Relaxed crystal structures

LiB6 (Pm-3m), relaxed in r2SCAN:
{"group": "Pm-3m", "cell": {"a": 4.128}, "sites": [["Li", "1a", 0, 0, 0], ["B", "6f", 0.1972, 0.5, 0.5]]}

CaB6 (Pm-3m), relaxed in PBEsol:
{"group": "Pm-3m", "cell": {"a": 4.127}, "sites": [["Ca", "1a", 0, 0, 0], ["B", "6f", 0.2015, 0.5, 0.5]]}
